Relaxed structures from a DFT study of Mo(NMe2)4 adsorbed on amorphous Si3N4 with 4.3 NH2 and 4.3 NH per nm²

They can include metastable forms and reference structures, such as a clean host or a free molecule. Learned potentials proposed many of the starting structures, and made any amorphous part.

A slab (C8H52MoN50Si31), relaxed in r2SCAN+rVV10 with the first 39 atoms held:
142
Lattice="10.7284 0 0 0.5929 10.8538 0 0 0 33" pbc="T T F"
H 2.188 4.547 5
H 5.754 2.33 5.18
H 10.494 4.261 5.169
H 3.997 7.335 5.398
H 6.981 8.052 5.417
H 3.483 2.948 5.589
H 6.258 10.457 5.727
H 5.228 4.859 5.786
Si 1.007 4.577 5.898
H 1.956 8.568 6.009
H 10.335 1.802 6.179
N 3.734 6.919 6.282
Si 5.192 1.868 6.478
N 3.711 2.662 6.536
N 8.811 6.255 6.483
H 2.967 10.382 6.474
N 5.474 0.144 6.553
H 8.732 0.884 6.606
H 11.187 8.916 6.608
N 0.959 6.191 6.706
Si 7.428 7.49 6.714
N 8.138 0.096 6.828
Si 4.791 5.75 6.882
Si 2.231 7.385 6.867
N 10.335 8.554 7.019
N 1.193 3.546 7.276
Si 10.277 6.88 7.401
N 3.258 10.443 7.433
Si 10.619 2.415 7.501
N 6.178 6.616 7.522
Si 6.697 0.455 7.707
N 6.376 2.136 7.84
Si 2.889 3.427 7.774
Si 9.291 9.658 7.783
Si 8.696 4.95 7.914
N 7.897 8.588 7.904
N 9.094 3.269 7.985
N 3.942 4.813 8.137
N 2.371 7.853 8.543
Si 2.211 0.779 8.618
N 0.487 1.082 8.575
Si 3.505 9.249 8.627
Si 7.546 2.992 8.763
N 9.808 5.953 8.778
N 7.282 4.708 8.939
N 3.061 2.233 9.022
N 5.03 8.675 9.031
Si 6.713 8.972 9.105
Si 6.456 6.224 9.22
N 7.01 10.671 9.294
N 9.572 10.446 9.391
N 3.318 10.525 9.821
Si 10.513 0.103 9.94
Si 3.944 5.046 9.851
Si 1.952 7.039 10.123
N 8.072 2.145 10.181
N 5.034 6.253 10.202
N 7.043 7.637 10.174
Si 7.717 0.409 10.265
N 2.326 5.3 10.305
Si 10.03 5.672 10.438
Si 4.745 7.905 10.613
Si 3.622 2.374 10.686
N 4.577 3.745 10.749
H 5.583 3.653 10.708
N 10.565 4.023 10.706
N 0.848 9.524 10.737
N 11.104 6.951 10.825
Si 9.536 2.664 11.116
N 3.059 7.962 11.136
N 10.509 1.238 11.277
Si 4.178 10.578 11.314
Si 1.447 4.214 11.386
N 4.538 1.127 11.479
N 8.678 5.84 11.453
N 2.188 2.639 11.622
Si 7.891 7.345 11.678
Si 10.543 8.409 11.652
N 5.173 9.211 11.722
H 6.152 9.485 11.721
N 7.265 0.256 11.934
H 8.278 5.016 11.879
Si 2.066 9.22 11.911
N 8.95 8.579 12.002
Si 1.233 1.324 12.257
H 8.201 10.174 12.274
N 2.805 10.713 12.362
Si 5.907 1.1 12.54
N 8.926 3.079 12.69
H 7.103 3.124 12.824
H 5.463 3.388 12.855
N 6.72 6.998 12.923
N 1.44 4.906 12.967
H 1.026 5.825 13.045
H 5.879 7.555 12.975
N 0.927 8.608 13.015
N 6.194 2.728 13.118
H 8.753 2.25 13.249
H 9.598 3.639 13.202
H 1.108 4.293 13.7
H 1.088 7.921 13.734
H 7.14 6.988 13.843
N 0.73 1.795 13.855
H 6.776 9.195 13.853
H 3.722 3.1 13.958
N 5.622 0.372 14.181
H 4.446 10.049 14.234
H 3.587 0.933 14.3
H 0.062 1.141 14.25
H 8.466 5.135 14.383
H 8.087 10.227 14.407
H 1.504 1.859 14.507
H 4.059 4.755 14.474
H 6.715 5.004 14.502
C 7.019 10.029 14.509
C 4.24 0.134 14.637
C 3.839 3.74 14.831
C 7.64 4.89 15.064
H 2.868 3.792 15.338
Mo 6.399 2.18 15.374
H 6.806 9.738 15.539
H 9.871 3.488 15.591
N 7.758 3.554 15.606
H 4.222 0.089 15.728
N 4.855 3.247 15.754
H 7.652 5.631 15.878
C 9.024 3.374 16.283
H 8.424 0.385 16.424
H 9.094 2.39 16.742
H 4.873 5.042 16.865
N 6.506 1.072 16.976
C 4.758 3.961 17.022
H 9.142 4.125 17.078
C 7.704 0.295 17.243
H 8.078 10.08 17.369
H 3.776 3.804 17.491
H 4.567 1.322 17.732
H 5.535 3.625 17.707
C 5.459 0.728 17.921
H 5.783 10.516 17.864
H 8.197 0.643 18.161
H 5.795 0.918 18.95

A slab (C8H52MoN50Si31), relaxed in r2SCAN+rVV10 with the first 39 atoms held:
142
Lattice="10.7284 0 0 0.5929 10.8538 0 0 0 33" pbc="T T F"
H 2.188 4.547 5
H 5.754 2.33 5.18
H 10.494 4.261 5.169
H 3.997 7.335 5.398
H 6.981 8.052 5.417
H 3.483 2.948 5.589
H 6.258 10.457 5.727
H 5.228 4.859 5.786
Si 1.007 4.577 5.898
H 1.956 8.568 6.009
H 10.335 1.802 6.179
N 3.734 6.919 6.282
Si 5.192 1.868 6.478
N 3.711 2.662 6.536
N 8.811 6.255 6.483
H 2.967 10.382 6.474
N 5.474 0.144 6.553
H 8.732 0.884 6.606
H 11.187 8.916 6.608
N 0.959 6.191 6.706
Si 7.428 7.49 6.714
N 8.138 0.096 6.828
Si 4.791 5.75 6.882
Si 2.231 7.385 6.867
N 10.335 8.554 7.019
N 1.193 3.546 7.276
Si 10.277 6.88 7.401
N 3.258 10.443 7.433
Si 10.619 2.415 7.501
N 6.178 6.616 7.522
Si 6.697 0.455 7.707
N 6.376 2.136 7.84
Si 2.889 3.427 7.774
Si 9.291 9.658 7.783
Si 8.696 4.95 7.914
N 7.897 8.588 7.904
N 9.094 3.269 7.985
N 3.942 4.813 8.137
N 2.371 7.853 8.543
Si 2.208 0.776 8.617
N 0.484 1.083 8.578
Si 3.51 9.247 8.625
Si 7.549 2.991 8.759
N 9.807 5.953 8.776
N 7.276 4.704 8.925
N 3.063 2.229 9.017
N 5.029 8.657 9.021
Si 6.712 8.97 9.112
Si 6.471 6.228 9.226
N 7.006 10.671 9.29
N 9.573 10.443 9.397
N 3.312 10.523 9.821
Si 3.949 5.056 9.851
Si 10.513 0.105 9.952
Si 1.944 7.047 10.122
N 8.067 2.145 10.182
N 5.052 6.253 10.231
N 7.076 7.635 10.171
Si 7.71 0.406 10.262
N 2.331 5.309 10.31
Si 10.016 5.674 10.434
H 5.583 3.607 10.552
Si 4.735 7.911 10.62
Si 3.618 2.381 10.679
N 4.595 3.744 10.735
N 10.551 4.026 10.715
N 11.095 6.953 10.826
N 0.847 9.53 10.759
Si 9.524 2.666 11.121
N 3.052 7.961 11.134
N 10.518 1.248 11.284
Si 4.182 10.584 11.305
Si 1.437 4.223 11.375
N 8.631 5.818 11.406
N 4.533 1.135 11.478
N 2.191 2.663 11.606
Si 7.908 7.352 11.688
Si 10.552 8.409 11.676
N 5.159 9.226 11.675
N 7.254 0.257 11.926
Si 2.076 9.227 11.923
H 6.132 9.41 11.873
H 8.446 5.069 12.06
N 8.964 8.574 12.056
Si 1.248 1.346 12.259
H 8.197 10.192 12.295
N 2.815 10.728 12.374
Si 5.896 1.097 12.535
H 5.442 3.351 12.601
N 8.908 3.022 12.721
H 5.995 6.518 12.856
H 7.023 3.127 13.019
N 1.386 4.931 12.951
H 0.934 5.835 12.993
N 6.758 7.17 12.971
N 0.949 8.6 13.029
H 8.696 2.118 13.14
N 6.075 2.741 13.124
H 9.668 3.396 13.284
H 3.658 5.389 13.617
H 1.01 4.315 13.661
H 1.119 7.913 13.746
N 0.803 1.894 13.847
H 5.363 4.933 13.877
H 7.144 7.091 13.901
H 5.64 9.235 14.037
N 5.652 0.417 14.215
H 4.31 10.395 14.194
H 0.302 1.217 14.41
H 1.617 2.209 14.365
C 4.402 5.086 14.362
H 7.938 9.971 14.386
C 5.319 10.157 14.526
H 7.71 0.84 14.617
C 6.972 0.059 14.805
H 8.02 3.525 14.812
N 3.975 3.867 15.051
H 4.527 5.906 15.085
Mo 5.208 2.395 15.303
H 2.105 4.723 15.461
H 5.321 10.007 15.606
H 7.706 5.008 15.725
C 7.791 3.913 15.799
H 2.564 1.114 15.923
H 7.448 10.796 15.885
C 2.905 4.188 15.985
N 6.578 3.312 16.326
H 2.49 3.291 16.437
H 8.642 3.7 16.463
C 3.105 0.871 16.838
N 4.469 1.377 16.78
H 3.262 4.848 16.79
H 3.669 10.634 16.962
C 6.284 3.888 17.634
H 6.183 4.98 17.566
H 2.567 1.309 17.691
H 5.886 10.553 17.794
C 5.246 0.795 17.869
H 6.259 1.192 17.869
H 5.358 3.483 18.037
H 7.097 3.682 18.344
H 4.777 1.024 18.836

A slab (C8H52MoN50Si31), relaxed in r2SCAN+rVV10 with the first 39 atoms held:
142
Lattice="10.7284 0 0 0.5929 10.8538 0 0 0 33" pbc="T T F"
H 2.188 4.547 5
H 5.754 2.33 5.18
H 10.494 4.261 5.169
H 3.997 7.335 5.398
H 6.981 8.052 5.417
H 3.483 2.948 5.589
H 6.258 10.457 5.727
H 5.228 4.859 5.786
Si 1.007 4.577 5.898
H 1.956 8.568 6.009
H 10.335 1.802 6.179
N 3.734 6.919 6.282
Si 5.192 1.868 6.478
N 3.711 2.662 6.536
N 8.811 6.255 6.483
H 2.967 10.382 6.474
N 5.474 0.144 6.553
H 8.732 0.884 6.606
H 11.187 8.916 6.608
N 0.959 6.191 6.706
Si 7.428 7.49 6.714
N 8.138 0.096 6.828
Si 4.791 5.75 6.882
Si 2.231 7.385 6.867
N 10.335 8.554 7.019
N 1.193 3.546 7.276
Si 10.277 6.88 7.401
N 3.258 10.443 7.433
Si 10.619 2.415 7.501
N 6.178 6.616 7.522
Si 6.697 0.455 7.707
N 6.376 2.136 7.84
Si 2.889 3.427 7.774
Si 9.291 9.658 7.783
Si 8.696 4.95 7.914
N 7.897 8.588 7.904
N 9.094 3.269 7.985
N 3.942 4.813 8.137
N 2.371 7.853 8.543
Si 2.267 0.796 8.617
N 0.545 1.138 8.555
Si 3.486 9.261 8.63
Si 7.497 3.028 8.838
N 9.789 5.976 8.78
N 7.278 4.742 8.9
N 3.08 2.263 9.001
N 4.983 8.626 8.994
Si 6.639 8.923 9.038
Si 6.423 6.201 9.217
N 7.108 10.533 9.346
N 9.653 10.529 9.309
Si 3.926 5.086 9.829
N 3.433 10.56 9.81
Si 10.537 0.27 9.894
Si 1.974 7.059 10.105
N 7.02 7.6 10.114
N 5.013 6.279 10.249
N 2.307 5.334 10.308
Si 10.03 5.746 10.431
N 7.792 2.45 10.454
Si 8.438 10.339 10.505
Si 3.656 2.45 10.628
N 4.652 3.782 10.592
Si 4.718 7.944 10.612
N 0.972 9.679 10.599
N 10.5 4.104 10.748
N 0.386 7.043 10.748
N 3.046 7.993 11.132
N 4.744 1.271 11.255
N 10.503 1.359 11.262
Si 9.443 2.758 11.257
Si 4.381 10.708 11.27
Si 1.408 4.231 11.37
Si 10.656 8.567 11.416
N 8.983 8.861 11.352
Si 6.461 1.768 11.547
H 5.136 3.999 11.46
N 8.744 6.039 11.525
Si 7.933 7.526 11.542
N 2.223 2.709 11.586
N 5.25 9.276 11.602
Si 2.153 9.365 11.822
N 7.39 0.377 11.895
H 8.497 5.3 12.171
Si 1.279 1.392 12.264
N 2.944 10.827 12.32
H 5.851 9.154 12.411
H 7.918 10.682 12.74
N 6.236 2.889 12.823
N 9.089 3.196 12.906
N 0.888 8.787 12.861
N 1.142 4.792 12.99
N 7.081 7.707 13.045
H 0.678 5.69 13.061
H 7.055 3.344 13.209
H 3.907 5.018 13.158
H 9.884 3.719 13.271
H 6.383 7.011 13.276
H 8.944 2.395 13.513
H 5.5 2.724 13.491
H 3.692 6.726 13.576
H 1.058 8.117 13.599
H 1.902 4.778 13.659
H 7.7 7.816 13.84
N 0.858 1.638 13.914
C 4.054 5.767 13.951
H 5.144 5.823 14.113
H 0.697 2.591 14.211
H 9.646 5.665 14.46
H 1.499 1.186 14.551
H 3.353 9.61 14.626
H 10.299 7.299 14.731
H 3.513 3.305 14.875
N 3.406 5.405 15.198
C 9.965 6.387 15.226
H 4.268 8.243 15.292
H 0.952 9.889 15.349
C 3.484 8.971 15.511
C 3.812 4.069 15.612
H 4.906 4.006 15.726
H 9.07 6.639 15.819
N 2.24 8.292 15.849
H 10.286 3.859 15.986
N 11.001 5.858 16.096
C 1.21 9.261 16.211
Mo 2.13 6.416 16.291
H 3.828 9.614 16.335
H 11.036 8.744 16.542
H 3.36 3.812 16.573
C 10.553 4.627 16.728
H 1.55 9.919 17.025
H 9.66 4.801 17.347
H 0.608 4.225 17.375
H 4.689 6.036 17.721
N 2.644 6.209 18.152
C 4.033 6.204 18.578
H 0.711 6.495 18.91
H 4.322 7.151 19.056
H 4.214 5.401 19.307
C 1.744 6.468 19.262
H 1.967 7.425 19.757
H 1.826 5.68 20.023

A slab (H28N46Si31), relaxed in r2SCAN+rVV10 with the first 39 atoms held:
105
Lattice="10.7284 0 0 0.5929 10.8538 0 0 0 26" pbc="T T F"
H 2.188 4.547 5
H 5.754 2.33 5.18
H 10.494 4.261 5.169
H 3.997 7.335 5.398
H 6.981 8.052 5.417
H 3.483 2.948 5.589
H 6.258 10.457 5.727
H 5.228 4.859 5.786
Si 1.007 4.577 5.898
H 1.956 8.568 6.009
H 10.335 1.802 6.179
N 3.734 6.919 6.282
Si 5.192 1.868 6.478
N 3.711 2.662 6.536
N 8.811 6.255 6.483
H 2.967 10.382 6.474
N 5.474 0.144 6.553
H 8.732 0.884 6.606
H 11.187 8.916 6.608
N 0.959 6.191 6.706
Si 7.428 7.49 6.714
N 8.138 0.096 6.828
Si 4.791 5.75 6.882
Si 2.231 7.385 6.867
N 10.335 8.554 7.019
N 1.193 3.546 7.276
Si 10.277 6.88 7.401
N 3.258 10.443 7.433
Si 10.619 2.415 7.501
N 6.178 6.616 7.522
Si 6.697 0.455 7.707
N 6.376 2.136 7.84
Si 2.889 3.427 7.774
Si 9.291 9.658 7.783
Si 8.696 4.95 7.914
N 7.897 8.588 7.904
N 9.094 3.269 7.985
N 3.942 4.813 8.137
N 2.371 7.853 8.543
Si 2.204 0.773 8.621
N 0.483 1.079 8.579
Si 3.51 9.248 8.63
Si 7.537 2.994 8.781
N 9.811 5.95 8.786
N 7.29 4.713 8.935
N 3.045 2.24 9.011
N 5.032 8.668 9.046
Si 6.715 8.97 9.107
Si 6.457 6.213 9.223
N 7.023 10.662 9.284
N 9.584 10.412 9.411
Si 3.95 5.055 9.835
N 3.304 10.516 9.825
Si 10.515 0.113 9.956
Si 1.963 7.045 10.117
N 8.094 2.133 10.177
N 5.04 6.256 10.224
N 7.075 7.631 10.173
Si 7.721 0.378 10.291
N 2.327 5.316 10.294
Si 10.028 5.662 10.446
Si 3.596 2.405 10.65
N 4.636 3.715 10.624
Si 4.745 7.909 10.639
N 10.565 4.033 10.777
N 11.102 6.954 10.816
N 0.871 9.54 10.774
N 3.061 7.969 11.147
Si 9.518 2.664 11.159
N 10.522 1.246 11.292
Si 4.188 10.576 11.31
N 4.519 1.14 11.371
Si 1.47 4.231 11.409
H 5.121 3.983 11.47
N 8.672 5.828 11.471
N 2.196 2.648 11.626
Si 7.838 7.284 11.687
Si 10.631 8.387 11.653
N 5.189 9.221 11.725
H 6.16 9.524 11.793
N 7.239 0.244 11.923
Si 2.106 9.243 11.947
H 8.408 5.014 12.018
N 9 8.489 12.023
Si 6.008 1.281 12.139
Si 1.246 1.339 12.279
H 8.664 9.4 12.347
N 2.846 10.734 12.395
N 8.846 3.035 12.727
N 1.569 4.941 12.97
N 6.711 7.031 12.959
N 0.956 8.604 13.03
H 8.514 2.157 13.122
H 1.292 5.907 13.06
H 6.013 7.731 13.166
N 5.936 2.479 13.302
H 9.584 3.361 13.347
H 5.06 2.928 13.522
H 6.753 3.003 13.583
H 1.228 4.384 13.742
H 7.118 6.693 13.821
H 1.096 7.976 13.804
N 0.737 1.828 13.859
H 10.743 1.234 14.251
H 1.497 1.862 14.527
